Relaxed structures from a DFT study of the reaction Si-H + H2O → Si-OH + H2 of one molecule with one Si-H bond in hydrogenated amorphous silicon, with 10% H (modelled as H12Si108)

They can include metastable forms, forms that only their symmetry keeps from distorting, and reference structures, such as a clean host or a free molecule. Many lattices were held, and may come from another functional. Learned potentials proposed many of the starting structures, and made any amorphous part.

A cell of the film with the gas or its products, at a minimum along the reaction's path (14 H, 1 O and 108 Si atoms), relaxed in r2SCAN+rVV10:
123
Lattice="12.8895 0.1706 -0.2173 0.1676 13.565 -0.2378 -0.2162 -0.2357 13.3633" pbc="T T T"
Si 12.237 1.999 0.004
H 11.835 3.432 -0.047
Si 3.988 8.945 0.18
Si 4.761 13.215 0.244
Si 11.479 10.631 0.259
Si 6.214 6.14 0.421
Si 8.475 5.267 0.616
H 11.055 7.112 0.677
Si 9.572 7.326 0.711
Si 0.856 11.049 0.748
H 11.23 13.337 1.139
Si 3.187 3.343 1.288
H 1.875 4.074 1.311
Si 7.195 9.899 1.253
Si 8.525 13.288 1.287
Si 6.522 12.105 1.387
Si 5.674 8.152 1.566
Si 7.113 1.792 1.793
Si 4.808 4.937 1.856
Si 2.722 9.977 1.889
Si 11.92 0.866 1.958
Si 3.146 13.361 1.958
Si 0.933 12.809 2.241
Si 9.061 9.01 2.339
Si 8.18 3.756 2.393
Si 10.856 10.509 2.585
H 10.925 6.564 3.003
Si 3.355 1.83 3.082
Si 9.626 12.539 3.239
H 12.776 4.666 3.309
Si 3.847 11.618 3.329
Si 3.544 6.144 3.356
Si 2.497 8.179 3.452
Si 6.424 4.72 3.583
Si 5.974 12.54 3.597
Si 5.583 1.397 3.66
Si 4.9 8.139 3.819
Si 10.655 0.99 3.864
Si 9.348 2.856 4.194
Si 10.499 6.723 4.427
Si 8.611 8.126 4.456
Si 12.392 10.345 4.455
Si 0.651 12.247 4.541
Si 6.643 6.85 4.684
Si 7.931 11.968 4.785
Si 0.409 4.6 4.928
Si 2.724 4.697 5.096
Si 2.708 2.292 5.296
Si 5.893 3.174 5.258
Si 1.075 8.384 5.31
Si 10.084 4.671 5.425
Si 2.82 11.998 5.363
Si 12.147 0.666 5.546
Si 12.496 6.806 5.61
Si 7.879 2.16 5.879
Si 8.605 10.012 5.919
Si 0.483 2.531 6.059
H 11.23 4.198 6.264
Si 10.921 10.668 6.263
Si 7.545 0.018 6.698
Si 3.347 0.464 6.749
Si 6.743 6.29 6.942
Si 3.31 10.394 6.989
Si 11.356 12.911 6.964
Si 2.75 8.091 7.096
Si 5.286 4.481 7.214
Si 8.806 5.243 7.236
Si 3.235 5.633 7.183
Si 5.432 -0.059 7.751
Si 8.317 3.112 7.922
Si 12.093 7.28 7.908
Si 12.106 9.627 7.981
Si 7.358 10.06 7.971
Si 5.258 11.24 8.116
Si 9.39 13.318 8.102
Si 1.273 10.678 8.27
Si 0.799 2.884 8.381
Si 0.332 12.763 8.636
Si 1.9 0.833 8.716
Si 6.652 7.915 8.652
Si 10.161 6.239 8.81
Si 6.274 3.33 9.015
Si 2.13 4.709 9.133
Si 9.723 1.868 9.228
Si 8.932 11.302 9.336
Si 2.568 7.975 9.501
Si 11.811 2.933 9.631
Si 5.488 1.193 9.743
Si 0.788 6.51 9.758
Si 8.279 6.927 9.985
Si 11.092 10.441 9.952
Si 4.853 7.61 10.155
Si 2.192 10.099 10.297
Si 4.329 11.008 10.282
Si 7.244 4.855 10.525
Si 12.307 12.454 10.519
Si 10.883 4.91 10.639
Si 3.271 1.008 10.678
H 12.388 2.033 10.682
Si 3.404 4.595 11.263
Si 8.954 1.744 11.402
Si 12.262 6.738 11.438
Si 8.052 11.832 11.427
Si 6.939 0.491 11.491
Si 5.385 5.767 11.494
Si 3.393 12.596 11.634
Si 11.027 8.859 11.745
Si 5.082 9.358 11.668
O 0.892 3.756 11.884
Si 8.964 4.061 11.904
Si 10.753 0.353 12.023
Si 8.834 8.074 11.963
Si 1.302 11.52 11.969
H 2.593 5.529 12.112
H 0.752 2.846 12.193
Si 7.269 9.779 12.315
Si 3.651 2.566 12.434
H 0.937 4.293 12.691
H 0.107 6.276 12.928
Si 9.803 12.281 12.962
H 2.824 7.642 13.082
Si 5.582 1.368 13.225
H 0.6 1.51 13.273

A cell of the film with the gas or its products, at a minimum along the reaction's path (14 H, 1 O and 108 Si atoms), relaxed in r2SCAN+rVV10:
123
Lattice="12.8895 0.1706 -0.2173 0.1676 13.565 -0.2378 -0.2162 -0.2357 13.3633" pbc="T T T"
Si 11.795 2.401 0.138
Si 4.003 8.982 0.141
Si 11.497 10.699 0.218
Si 4.796 13.238 0.204
H 0.619 3.741 0.436
Si 6.215 6.179 0.385
H 10.571 3.182 0.502
Si 8.47 5.307 0.567
H 11.068 7.127 0.64
Si 9.587 7.356 0.671
Si 0.878 11.098 0.712
H 11.321 13.573 1.072
Si 7.219 9.931 1.219
Si 3.234 3.363 1.255
H 1.953 4.149 1.338
Si 8.56 13.341 1.254
Si 6.565 12.142 1.352
Si 5.686 8.192 1.53
Si 7.133 1.835 1.751
Si 4.836 4.969 1.833
Si 2.739 10.01 1.857
Si 3.205 13.365 1.94
Si 12.064 1.027 1.955
Si 0.981 12.861 2.199
Si 9.088 9.045 2.3
Si 8.206 3.797 2.352
Si 10.877 10.554 2.542
Si 3.386 1.847 3.049
H 10.955 6.609 2.972
Si 9.668 12.59 3.199
H 12.784 4.714 3.285
Si 3.556 6.169 3.323
Si 3.895 11.624 3.308
Si 2.51 8.207 3.417
Si 5.616 1.428 3.626
Si 6.457 4.758 3.551
Si 6.015 12.569 3.563
Si 10.714 1.027 3.818
Si 4.911 8.159 3.783
Si 9.384 2.883 4.147
Si 10.517 6.76 4.393
Si 8.634 8.167 4.419
Si 12.414 10.385 4.416
Si 0.674 12.288 4.497
Si 6.668 6.889 4.65
Si 7.974 12.011 4.75
Si 0.419 4.638 4.905
Si 2.736 4.723 5.061
Si 5.925 3.207 5.217
Si 2.722 2.319 5.255
Si 1.088 8.417 5.277
Si 2.841 12.023 5.323
Si 10.099 4.704 5.384
Si 12.164 0.691 5.527
Si 12.504 6.845 5.592
Si 7.913 2.197 5.838
Si 8.632 10.051 5.885
Si 0.496 2.556 6.015
H 11.244 4.236 6.226
Si 10.947 10.702 6.23
Si 7.572 0.058 6.664
Si 3.364 0.49 6.707
Si 6.762 6.322 6.907
Si 11.378 12.94 6.943
Si 3.323 10.424 6.957
Si 3.257 5.661 7.144
Si 2.762 8.118 7.061
Si 5.308 4.509 7.17
Si 8.828 5.28 7.2
Si 5.452 -0.031 7.705
Si 8.355 3.145 7.883
Si 12.092 7.324 7.892
Si 7.381 10.094 7.938
Si 12.121 9.673 7.961
Si 5.279 11.269 8.071
Si 9.413 13.36 8.072
Si 1.29 10.716 8.243
Si 0.808 2.906 8.334
Si 6.666 7.948 8.618
Si 0.347 12.8 8.619
Si 1.916 0.859 8.67
Si 10.167 6.261 8.797
Si 6.298 3.353 8.967
Si 2.125 4.73 9.078
Si 9.764 1.91 9.197
Si 8.953 11.347 9.307
Si 2.575 7.993 9.462
Si 11.863 2.966 9.635
Si 5.494 1.221 9.695
Si 0.791 6.533 9.73
Si 11.119 10.512 9.937
Si 8.274 6.953 9.964
Si 4.857 7.637 10.114
Si 4.354 11.02 10.236
Si 2.213 10.115 10.259
Si 7.198 4.89 10.501
Si 12.34 12.539 10.524
Si 3.283 1.009 10.63
Si 10.896 4.94 10.632
H 12.503 2.127 10.696
Si 3.342 4.588 11.227
Si 8.937 1.778 11.337
Si 6.939 0.518 11.439
Si 12.285 6.761 11.426
Si 8.08 11.878 11.402
Si 5.318 5.794 11.476
Si 5.11 9.381 11.631
Si 3.431 12.6 11.594
Si 11.052 8.904 11.711
Si 8.935 4.089 11.853
Si 8.858 8.113 11.926
Si 1.337 11.532 11.927
Si 10.795 0.494 12.023
H 2.37 5.339 12.091
Si 7.296 9.817 12.281
Si 3.643 2.565 12.385
O 12.713 3.225 12.947
H 0.136 6.293 12.906
Si 9.841 12.375 12.915
H 1.239 1.125 13.043
H 2.851 7.669 13.04
H 1.075 0.42 13.245
Si 5.597 1.401 13.181

A cell of the film after the reaction, with the volatile product taken out (12 H, 1 O and 108 Si atoms), relaxed in r2SCAN+rVV10:
121
Lattice="12.8895 0.1706 -0.2173 0.1676 13.565 -0.2378 -0.2162 -0.2357 13.3633" pbc="T T T"
H 12.142 3.508 -0.242
Si 12.363 2.039 -0.115
Si 3.964 9.01 0.163
Si 11.467 10.702 0.238
Si 4.732 13.272 0.225
Si 6.193 6.219 0.413
Si 8.455 5.343 0.608
H 11.041 7.177 0.67
Si 9.559 7.397 0.701
Si 0.838 11.143 0.727
H 11.204 13.501 1.099
H 1.865 4.123 1.233
Si 7.177 9.969 1.237
Si 3.188 3.421 1.252
Si 8.514 13.355 1.261
Si 6.507 12.176 1.368
Si 5.65 8.23 1.556
Si 7.105 1.858 1.776
Si 4.79 5.017 1.845
Si 11.906 1.026 1.909
Si 2.697 10.055 1.867
Si 3.118 13.425 1.939
Si 0.891 12.917 2.206
Si 9.044 9.083 2.324
Si 8.159 3.827 2.382
Si 10.842 10.581 2.563
Si 3.351 1.899 3.046
H 10.908 6.633 2.99
Si 9.622 12.619 3.212
H 12.765 4.75 3.288
Si 3.513 6.214 3.339
Si 3.831 11.689 3.31
Si 2.476 8.255 3.433
Si 5.574 1.461 3.641
Si 6.403 4.788 3.573
Si 5.962 12.607 3.58
Si 10.646 1.074 3.829
Si 4.876 8.201 3.809
Si 9.327 2.924 4.185
Si 10.479 6.791 4.413
Si 8.593 8.196 4.439
Si 12.376 10.418 4.433
Si 0.63 12.324 4.504
Si 6.626 6.918 4.672
Si 7.927 12.046 4.765
Si 0.391 4.672 4.909
Si 2.707 4.761 5.077
Si 5.884 3.233 5.246
Si 2.694 2.356 5.26
Si 1.053 8.452 5.292
Si 2.796 12.063 5.338
Si 10.068 4.738 5.411
Si 12.123 0.734 5.519
Si 12.474 6.874 5.6
Si 7.872 2.229 5.881
Si 8.589 10.083 5.898
Si 0.466 2.593 6.021
H 11.218 4.262 6.243
Si 10.907 10.735 6.244
Si 7.541 0.083 6.69
Si 3.333 0.528 6.72
Si 6.733 6.347 6.929
Si 11.343 12.979 6.942
Si 3.29 10.457 6.966
Si 2.729 8.153 7.078
Si 5.278 4.537 7.201
Si 8.799 5.306 7.229
Si 3.23 5.696 7.159
Si 5.419 -0.004 7.724
Si 8.334 3.173 7.925
Si 12.07 7.347 7.899
Si 12.092 9.693 7.961
Si 7.342 10.123 7.952
Si 5.238 11.297 8.096
Si 9.386 13.385 8.098
Si 0.779 2.941 8.342
Si 1.263 10.738 8.256
Si 6.64 7.974 8.638
Si 0.322 12.824 8.61
Si 1.89 0.896 8.689
Si 10.141 6.3 8.815
Si 6.274 3.382 9.001
Si 2.101 4.764 9.09
Si 9.735 1.927 9.254
Si 8.922 11.36 9.316
Si 2.547 8.034 9.481
Si 11.837 3.006 9.648
Si 5.48 1.245 9.715
Si 0.768 6.566 9.744
Si 11.083 10.503 9.934
Si 8.247 6.977 9.989
Si 4.831 7.677 10.13
Si 2.169 10.152 10.288
Si 4.308 11.062 10.263
Si 7.182 4.912 10.539
Si 12.288 12.524 10.489
Si 3.267 1.055 10.646
Si 10.872 4.977 10.645
H 12.513 2.209 10.723
Si 3.339 4.632 11.231
Si 8.932 1.812 11.414
Si 12.265 6.79 11.442
Si 8.041 11.888 11.406
Si 6.927 0.542 11.463
Si 5.308 5.843 11.499
Si 3.372 12.651 11.61
Si 11.02 8.919 11.73
Si 5.065 9.417 11.651
Si 8.935 4.13 11.897
Si 1.281 11.594 11.941
Si 10.743 0.427 12.001
Si 8.823 8.138 11.952
H 2.356 5.354 12.107
Si 7.253 9.839 12.299
Si 3.688 2.621 12.389
H 0.115 6.312 12.921
Si 9.795 12.35 12.935
H 1.511 1.864 12.987
O 0.812 1.199 13.114
H 2.812 7.694 13.067
Si 5.58 1.405 13.207

A cell of the film after the reaction, with the volatile product taken out (12 H, 1 O and 108 Si atoms), relaxed in r2SCAN+rVV10:
121
Lattice="12.8895 0.1706 -0.2173 0.1676 13.565 -0.2378 -0.2162 -0.2357 13.3633" pbc="T T T"
H 11.972 3.529 -0.193
Si 12.316 2.082 -0.073
Si 3.97 9.007 0.167
Si 11.471 10.7 0.243
Si 4.743 13.275 0.23
Si 6.191 6.208 0.425
Si 8.457 5.342 0.611
H 11.045 7.174 0.673
Si 9.563 7.395 0.705
Si 0.843 11.136 0.733
H 11.214 13.482 1.104
Si 3.157 3.407 1.234
H 1.861 4.149 1.239
Si 7.181 9.966 1.241
Si 8.52 13.356 1.265
Si 6.515 12.174 1.372
Si 5.655 8.225 1.561
Si 7.107 1.858 1.776
Si 4.785 4.988 1.844
Si 11.913 1.006 1.918
Si 2.704 10.05 1.873
Si 3.132 13.424 1.945
Si 0.907 12.911 2.209
Si 9.049 9.082 2.327
Si 8.163 3.826 2.384
Si 10.846 10.58 2.567
Si 3.349 1.905 3.042
H 10.915 6.634 2.994
Si 9.627 12.618 3.216
H 12.767 4.747 3.296
Si 3.53 6.211 3.339
Si 3.84 11.684 3.313
Si 2.48 8.246 3.435
Si 5.573 1.465 3.641
Si 6.403 4.786 3.571
Si 5.967 12.61 3.583
Si 10.651 1.074 3.834
Si 4.882 8.207 3.814
Si 9.331 2.924 4.186
Si 10.484 6.792 4.416
Si 8.596 8.194 4.442
Si 12.382 10.417 4.437
Si 0.637 12.322 4.508
Si 6.628 6.916 4.672
Si 7.932 12.046 4.769
Si 0.398 4.673 4.915
Si 2.714 4.762 5.078
Si 5.892 3.232 5.248
Si 2.7 2.357 5.261
Si 1.059 8.45 5.295
Si 2.804 12.061 5.34
Si 10.073 4.739 5.413
Si 12.131 0.734 5.522
Si 12.479 6.874 5.605
Si 7.879 2.228 5.885
Si 8.594 10.083 5.901
Si 0.473 2.593 6.027
H 11.223 4.262 6.244
Si 10.912 10.734 6.247
Si 7.547 0.084 6.695
Si 3.341 0.527 6.718
Si 6.738 6.347 6.93
Si 11.348 12.979 6.944
Si 3.296 10.456 6.969
Si 2.735 8.152 7.082
Si 5.285 4.536 7.202
Si 8.804 5.306 7.232
Si 3.237 5.695 7.162
Si 5.424 -0.004 7.728
Si 8.343 3.172 7.929
Si 12.074 7.347 7.904
Si 12.097 9.693 7.966
Si 7.348 10.121 7.955
Si 5.245 11.297 8.099
Si 9.393 13.385 8.102
Si 0.79 2.94 8.348
Si 1.267 10.738 8.257
Si 6.644 7.973 8.642
Si 0.326 12.824 8.613
Si 1.897 0.891 8.688
Si 10.146 6.3 8.818
Si 6.281 3.384 9.004
Si 2.11 4.765 9.094
Si 9.743 1.925 9.261
Si 8.927 11.36 9.32
Si 2.552 8.033 9.486
Si 5.491 1.247 9.718
Si 11.845 3.013 9.652
Si 0.773 6.565 9.747
Si 11.088 10.502 9.939
Si 8.251 6.976 9.993
Si 4.836 7.673 10.135
Si 2.175 10.154 10.288
Si 4.316 11.059 10.266
Si 7.186 4.913 10.544
Si 12.293 12.524 10.495
Si 3.276 1.05 10.646
H 12.518 2.219 10.739
Si 10.875 4.98 10.651
Si 3.343 4.626 11.235
Si 8.939 1.81 11.419
Si 12.272 6.79 11.447
Si 8.047 11.887 11.41
Si 6.934 0.541 11.468
Si 5.311 5.84 11.507
Si 3.384 12.647 11.617
Si 11.025 8.918 11.735
Si 5.071 9.414 11.655
Si 8.938 4.129 11.901
Si 1.287 11.589 11.948
Si 10.755 0.431 12.013
Si 8.828 8.137 11.956
H 2.359 5.356 12.104
Si 7.259 9.838 12.303
H 1.207 1.575 12.403
Si 3.673 2.615 12.401
H 0.121 6.312 12.925
Si 9.8 12.349 12.937
H 2.817 7.694 13.069
Si 5.583 1.413 13.204
O 0.835 1.418 13.287

A cell of the film with the gas or its products, at a minimum along the reaction's path (14 H, 1 O and 108 Si atoms), relaxed in r2SCAN+rVV10:
123
Lattice="13.5731 0.2809 -0.1255 0.2768 13.2642 -0.0296 -0.1275 -0.0315 12.9481" pbc="T T T"
Si 0.355 1.613 0.087
Si 2.926 10.171 0.098
H 11.368 1.047 0.21
Si 12.951 11.183 0.311
Si 1.553 3.54 0.376
Si 7.315 3.421 0.489
Si 10.799 2.364 0.623
H 12.487 7.862 0.625
H 11.899 3.362 0.711
H 13.409 9.847 0.778
Si 8.768 8.735 1.062
Si 0.31 7.337 1.216
Si 6.859 7.321 1.162
Si 9.043 12.747 1.242
Si 3.4 2.359 1.289
Si 7.163 1.202 1.399
Si 7.643 10.807 1.366
Si 0.886 5.177 1.908
Si 3.14 5.822 1.905
H 11.935 5.947 1.873
Si 7.472 5.169 1.992
Si 2.944 11.374 2.159
Si 12.825 12.358 2.32
Si 0.199 0.831 2.379
H 11.433 9.607 2.421
Si 2.605 0.503 2.519
Si 10.365 8.624 2.796
Si 10.435 1.997 2.856
Si 3.961 3.953 2.959
Si 10.565 12.917 2.964
Si 11.203 6.442 3.068
Si 5.716 8.123 3.108
Si 1.12 8.547 3.06
Si 3.375 7.672 3.262
Si 6.554 10.295 3.425
Si 0.969 10.836 3.403
Si 9.318 5.24 3.492
Si 6.547 0.813 3.627
Si 6 4.638 3.733
Si 12.591 2.49 3.764
Si 4.457 11.107 3.915
Si 0.296 4.205 4.051
Si 4.333 0.153 4.192
Si 9.126 3.08 4.428
Si 8.797 12.854 4.597
Si 6.839 2.812 4.803
Si 6.38 6.671 4.845
Si 2.552 4.117 4.882
Si 12.602 6.189 4.949
Si 9.6 8.98 5.003
Si 8.671 6.749 5.143
Si 0.622 7.547 5.071
Si 2.718 6.56 5.258
Si 7.969 10.696 5.278
Si 1.245 11.139 5.724
Si 9.647 1.279 5.872
Si 11.99 1.531 5.875
Si 3.502 10.417 5.961
Si 4.45 0.724 6.451
Si 11.391 9.075 6.594
Si 0.163 9.224 6.622
Si 3.061 2.66 6.691
Si 3.593 8.151 6.73
Si 0.399 13.119 6.763
Si 5.623 7.2 6.948
Si 6.196 2.236 7.043
Si 11.654 6.767 7.054
Si 9.438 6.025 7.203
Si 6.871 10.821 7.434
Si 4.645 11.805 7.497
Si 8.401 1.918 7.735
Si 1.386 1.605 7.818
Si 11.581 2.691 7.907
Si 4.538 3.472 8.293
Si 9.589 3.89 8.263
Si 6.602 8.7 8.412
Si 4.818 5.777 8.642
Si 8.734 7.767 8.612
Si 10.262 9.616 8.577
Si 0.918 8.515 8.816
Si 13.451 12.81 8.823
Si 8.643 11.367 8.889
Si 3.195 7.638 8.972
Si -0.025 2.944 9.116
Si 12.818 7.203 9.123
Si 8.929 0.386 9.371
Si 3.332 11.628 9.482
Si 11.287 0.881 9.57
Si 1.685 0.279 9.68
Si 1.113 10.678 9.733
Si 0.293 5.021 10.126
Si 4.978 8.62 10.267
Si 11.355 8.655 10.443
Si 9.79 4.593 10.519
Si 6.38 5.64 10.477
Si 3.964 2.992 10.599
Si 8.535 6.549 10.57
H 11.321 11.751 10.844
Si 7.6 1.486 11.008
Si 12.534 2.312 10.962
Si 8.287 10.475 11.048
H 12.361 9.511 11.144
Si 12.009 4.583 11.248
O 11.503 12.643 11.193
Si 6.179 3.462 11.262
H 1.177 8.235 11.306
Si 4.391 10.584 11.348
Si 2.292 4.557 11.404
Si 9.307 8.405 11.738
H 9.409 11.209 11.714
H 10.803 12.808 11.861
Si 1.795 0.256 11.974
Si 5.467 7.076 12.049
Si 1.115 11.346 12.007
Si 9.025 2.988 12.104
Si 3.924 1.241 12.198
Si 6.441 11.248 12.27
Si 6.074 0.308 12.405
H 11.975 5.157 12.628
Si 3.343 6.294 12.596
Si 1.816 8.024 12.653
H 11.456 10.853 12.757
H 9.506 12.785 12.819

A cell of the film with the gas or its products, at a minimum along the reaction's path (14 H, 1 O and 108 Si atoms), relaxed in r2SCAN+rVV10:
123
Lattice="13.5731 0.2809 -0.1255 0.2768 13.2642 -0.0296 -0.1275 -0.0315 12.9481" pbc="T T T"
Si 12.994 11.567 -0.004
Si 0.397 1.619 0.071
Si 3.035 10.142 0.102
H 10.495 10.642 0.15
H 11.385 1.118 0.175
H 12.845 10.093 0.15
Si 1.566 3.565 0.34
Si 7.313 3.439 0.458
Si 10.82 2.421 0.622
H 12.494 7.947 0.58
H 11.916 3.421 0.72
H 10.834 10.535 0.807
Si 8.748 8.723 1.041
Si 6.849 7.313 1.141
Si 0.311 7.376 1.163
Si 9.028 12.779 1.211
Si 3.421 2.394 1.261
Si 7.641 10.815 1.337
Si 7.161 1.23 1.383
H 11.931 5.962 1.834
Si 0.894 5.213 1.867
Si 3.151 5.848 1.873
Si 7.471 5.167 1.978
Si 2.979 11.392 2.127
Si 12.844 12.384 2.194
Si 0.23 0.85 2.368
Si 2.64 0.525 2.483
H 11.443 9.568 2.453
Si 10.451 2.01 2.845
Si 10.346 8.602 2.786
Si 3.966 3.98 2.937
Si 10.587 12.93 2.906
Si 11.2 6.434 3.041
Si 1.123 8.575 3.002
Si 5.715 8.129 3.083
Si 3.374 7.696 3.231
Si 0.968 10.86 3.304
Si 6.556 10.301 3.393
Si 9.322 5.227 3.473
Si 6.571 0.821 3.611
Si 6.006 4.633 3.725
Si 12.608 2.5 3.753
Si 4.468 11.122 3.896
Si 0.302 4.228 4.015
Si 4.356 0.167 4.165
Si 9.144 3.078 4.431
Si 8.831 12.85 4.559
Si 6.859 2.811 4.801
Si 6.382 6.673 4.817
Si 2.552 4.14 4.853
Si 12.608 6.205 4.916
Si 0.616 7.576 5.017
Si 9.592 8.966 4.988
Si 8.673 6.735 5.124
Si 2.709 6.584 5.224
Si 7.978 10.699 5.239
Si 1.225 11.156 5.649
Si 9.663 1.267 5.866
Si 12.005 1.527 5.866
Si 3.485 10.433 5.922
Si 4.461 0.739 6.423
Si 11.392 9.075 6.563
Si 0.159 9.243 6.579
Si 3.071 2.675 6.66
Si 3.588 8.169 6.697
Si 0.402 13.11 6.765
Si 5.62 7.22 6.909
Si 6.226 2.222 7.042
Si 11.665 6.77 7.028
Si 9.451 6.011 7.177
Si 6.877 10.837 7.388
Si 4.648 11.817 7.452
Si 1.402 1.607 7.795
Si 8.435 1.879 7.758
Si 11.599 2.698 7.9
Si 4.56 3.484 8.255
Si 9.593 3.882 8.256
Si 6.618 8.71 8.366
Si 10.268 9.613 8.545
Si 4.833 5.79 8.605
Si 8.746 7.768 8.567
Si 0.928 8.53 8.782
Si 8.655 11.36 8.846
Si 3.206 7.647 8.942
Si 13.482 12.808 8.852
Si -0.001 2.938 9.115
Si 12.819 7.22 9.104
Si 8.985 0.343 9.417
Si 3.367 11.638 9.445
Si 11.33 0.912 9.525
Si 1.726 0.294 9.659
Si 1.164 10.684 9.724
Si 0.303 5.032 10.097
Si 5.005 8.621 10.226
Si 6.396 5.66 10.44
Si 11.356 8.685 10.418
Si 9.801 4.612 10.501
Si 8.545 6.569 10.534
Si 3.996 3.035 10.56
Si 7.639 1.502 11.002
Si 12.553 2.307 10.969
Si 8.299 10.483 11.001
H 12.349 9.542 11.119
Si 6.213 3.485 11.218
Si 12.023 4.588 11.223
H 1.2 8.289 11.264
Si 4.436 10.584 11.305
Si 2.305 4.577 11.367
H 9.425 11.274 11.574
Si 9.306 8.413 11.713
Si 1.889 0.319 11.948
O 11.811 12.201 11.854
Si 5.474 7.081 12.018
Si 1.329 11.397 11.985
Si 9.043 3.024 12.098
Si 3.984 1.31 12.168
Si 6.467 11.267 12.23
H 10.932 12.456 12.178
Si 6.1 0.328 12.381
H 11.99 5.18 12.594
Si 3.345 6.315 12.559
Si 1.826 8.055 12.611
H 9.454 12.829 12.77

A cell of the film after the reaction, with the volatile product taken out (12 H, 1 O and 108 Si atoms), relaxed in r2SCAN+rVV10:
121
Lattice="13.5731 0.2809 -0.1255 0.2768 13.2642 -0.0296 -0.1275 -0.0315 12.9481" pbc="T T T"
Si 12.858 11.546 0.008
Si 0.393 1.615 0.077
Si 3.018 10.146 0.098
H 11.399 1.145 0.183
H 12.452 10.123 0.176
Si 1.571 3.558 0.339
Si 7.314 3.439 0.459
Si 10.82 2.441 0.628
H 12.515 7.951 0.564
H 11.904 3.454 0.73
Si 8.79 8.748 1.028
Si 6.882 7.329 1.133
Si 0.327 7.372 1.156
Si 9.037 12.778 1.213
Si 3.421 2.383 1.261
Si 7.66 10.82 1.335
Si 7.163 1.228 1.386
H 11.943 5.979 1.826
Si 0.904 5.209 1.863
Si 3.161 5.838 1.875
Si 7.483 5.174 1.972
Si 2.98 11.391 2.127
Si 12.835 12.382 2.201
Si 0.226 0.846 2.373
H 11.446 9.621 2.408
Si 2.636 0.522 2.49
Si 10.453 2.011 2.848
Si 10.375 8.638 2.769
Si 3.976 3.97 2.938
Si 10.589 12.929 2.915
Si 11.212 6.457 3.03
Si 1.137 8.57 2.996
Si 5.734 8.134 3.074
Si 3.39 7.694 3.224
Si 0.969 10.856 3.297
Si 6.571 10.305 3.395
Si 9.337 5.239 3.462
Si 6.573 0.829 3.616
Si 6.016 4.64 3.72
Si 12.61 2.499 3.755
Si 4.478 11.122 3.891
Si 0.308 4.226 4.011
Si 4.358 0.168 4.169
Si 9.153 3.088 4.431
Si 8.828 12.856 4.563
Si 6.867 2.821 4.802
Si 6.395 6.681 4.812
Si 2.559 4.135 4.854
Si 12.616 6.207 4.906
Si 0.631 7.572 5.011
Si 9.608 8.979 4.974
Si 8.686 6.745 5.114
Si 2.724 6.581 5.219
Si 7.986 10.704 5.248
Si 1.231 11.153 5.644
Si 9.667 1.272 5.865
Si 12.01 1.526 5.867
Si 3.494 10.432 5.917
Si 4.464 0.736 6.428
Si 11.402 9.075 6.554
Si 0.17 9.239 6.572
Si 3.071 2.669 6.665
Si 3.6 8.167 6.692
Si 0.405 13.104 6.766
Si 5.632 7.218 6.908
Si 6.228 2.223 7.042
Si 11.672 6.767 7.016
Si 9.457 6.013 7.17
Si 6.884 10.836 7.403
Si 4.648 11.812 7.459
Si 1.405 1.597 7.803
Si 8.438 1.879 7.757
Si 11.603 2.696 7.899
Si 9.597 3.882 8.249
Si 4.56 3.478 8.261
Si 6.624 8.707 8.372
Si 10.277 9.611 8.535
Si 4.842 5.786 8.605
Si 8.753 7.765 8.568
Si 0.936 8.52 8.77
Si 13.472 12.794 8.848
Si 3.214 7.645 8.937
Si 8.669 11.358 8.859
Si 0.002 2.931 9.118
Si 12.831 7.208 9.086
Si 8.987 0.346 9.419
Si 11.331 0.913 9.528
Si 3.356 11.627 9.451
Si 1.712 0.277 9.669
Si 1.149 10.666 9.73
Si 0.312 5.026 10.094
Si 5.006 8.621 10.229
Si 6.406 5.653 10.44
Si 11.38 8.68 10.395
Si 9.806 4.606 10.496
Si 8.558 6.564 10.536
Si 3.99 3.009 10.565
Si 7.636 1.499 11.006
Si 12.554 2.305 10.973
Si 8.328 10.482 11.02
H 12.386 9.538 11.076
Si 6.206 3.476 11.222
Si 12.029 4.589 11.219
H 1.234 8.265 11.257
Si 4.435 10.585 11.31
Si 2.315 4.568 11.367
H 9.462 11.217 11.649
Si 9.341 8.414 11.704
O 11.75 12.281 11.862
Si 1.848 0.267 11.964
Si 5.492 7.083 12.017
Si 1.237 11.334 12.008
Si 9.043 3.023 12.097
Si 3.958 1.271 12.17
Si 6.477 11.262 12.231
H 10.845 12.487 12.153
Si 6.095 0.322 12.386
H 11.996 5.191 12.586
Si 3.368 6.298 12.564
Si 1.852 8.039 12.61
H 9.44 12.851 12.767
